Relaxed structures: Rh(111) on YF3(001) (β-YF3 structure)

The metal film is strained to fit the substrate, and the learned potential PET-MAD placed it. DFT then relaxed the substrate's upper half and the film's two nearest planes, with the rest of the film rigid.

The substrate's slab alone (48 F and 16 Y atoms), relaxed in r2SCAN+rVV10:
64
Lattice="0 6.8384 0 -12.7287 0 0 0 0 27.8581" pbc="T T F"
F -10.207 0.232 5.5
F -3.842 0.232 5.5
F -10.208 3.185 5.501
F -3.843 3.185 5.501
F -12.457 5.128 6.167
F -6.093 5.128 6.167
Y -8.748 1.709 6.3
Y -2.383 1.709 6.3
Y -10.352 5.128 6.665
Y -3.988 5.128 6.665
F -6.647 1.709 6.825
F -0.283 1.709 6.825
F -8.39 3.858 6.897
F -2.026 3.858 6.897
F -8.39 6.398 6.897
F -2.026 6.398 6.897
F -11.573 3.779 8.04
F -5.208 3.779 8.04
F -11.573 6.478 8.039
F -5.208 6.478 8.039
F -9.711 1.71 8.199
F -3.347 1.71 8.199
Y -7.102 5.129 8.245
Y -0.738 5.129 8.245
Y -11.897 1.71 8.853
Y -5.532 1.71 8.853
F -9.408 5.129 8.955
F -3.043 5.129 8.955
F -7.421 0.432 9.094
F -1.056 0.432 9.094
F -7.421 2.987 9.094
F -1.056 2.987 9.094
F -10.583 0.429 10.251
F -4.218 0.429 10.251
F -10.583 2.99 10.251
F -4.219 2.99 10.251
F -12.491 5.129 10.382
F -6.126 5.129 10.382
Y -8.741 1.71 10.508
Y -2.376 1.71 10.508
F -6.528 1.709 11.141
F -0.164 1.709 11.141
Y -10.264 5.129 11.101
Y -3.9 5.129 11.101
F -8.363 3.786 11.297
F -1.998 3.786 11.297
F -8.363 6.471 11.297
F -1.998 6.471 11.297
F -9.824 1.709 12.525
F -3.46 1.709 12.525
F -11.551 3.856 12.462
F -5.187 3.856 12.462
F -11.551 6.401 12.461
F -5.187 6.401 12.461
Y -7.147 5.128 12.679
Y -0.783 5.128 12.679
Y -11.932 1.709 13.042
Y -5.567 1.709 13.042
F -9.25 5.129 13.18
F -2.886 5.129 13.18
F -7.021 0.233 13.842
F -0.657 0.233 13.842
F -7.022 3.185 13.841
F -0.657 3.185 13.841

The strained film alone (56 Rh atoms), relaxed in r2SCAN+rVV10:
56
Lattice="0 6.8384 0 -12.7287 0 0 0 0 27.8581" pbc="T T F"
Rh -6.77 0.385 16.166
Rh -9.497 0.874 16.166
Rh -12.225 1.362 16.166
Rh -2.224 1.851 16.166
Rh -4.951 2.339 16.166
Rh -7.679 2.828 16.166
Rh -10.406 3.316 16.166
Rh -0.405 3.805 16.166
Rh -3.133 4.293 16.166
Rh -5.86 4.782 16.166
Rh -8.588 5.27 16.166
Rh -11.316 5.758 16.166
Rh -1.314 6.247 16.166
Rh -4.042 6.735 16.166
Rh -10.992 0.428 18.323
Rh -0.991 0.916 18.323
Rh -3.719 1.405 18.323
Rh -6.446 1.893 18.323
Rh -9.174 2.382 18.323
Rh -11.902 2.87 18.323
Rh -1.901 3.359 18.323
Rh -4.628 3.847 18.323
Rh -7.356 4.335 18.323
Rh -10.083 4.824 18.323
Rh -0.082 5.312 18.323
Rh -2.81 5.801 18.323
Rh -5.537 6.289 18.323
Rh -8.265 6.778 18.323
Rh -2.484 0.469 20.476
Rh -5.211 0.958 20.476
Rh -7.939 1.446 20.476
Rh -10.666 1.935 20.476
Rh -0.665 2.423 20.476
Rh -3.393 2.912 20.476
Rh -6.12 3.4 20.476
Rh -8.848 3.889 20.476
Rh -11.576 4.377 20.476
Rh -1.574 4.866 20.476
Rh -4.302 5.354 20.476
Rh -7.03 5.842 20.476
Rh -9.757 6.331 20.476
Rh -12.485 6.819 20.476
Rh -6.727 0.469 22.663
Rh -9.454 0.958 22.663
Rh -12.182 1.446 22.663
Rh -2.181 1.935 22.663
Rh -4.908 2.423 22.663
Rh -7.636 2.912 22.663
Rh -10.363 3.4 22.663
Rh -0.362 3.889 22.663
Rh -3.09 4.377 22.663
Rh -5.817 4.866 22.663
Rh -8.545 5.354 22.663
Rh -11.273 5.842 22.663
Rh -1.271 6.331 22.663
Rh -3.999 6.819 22.663
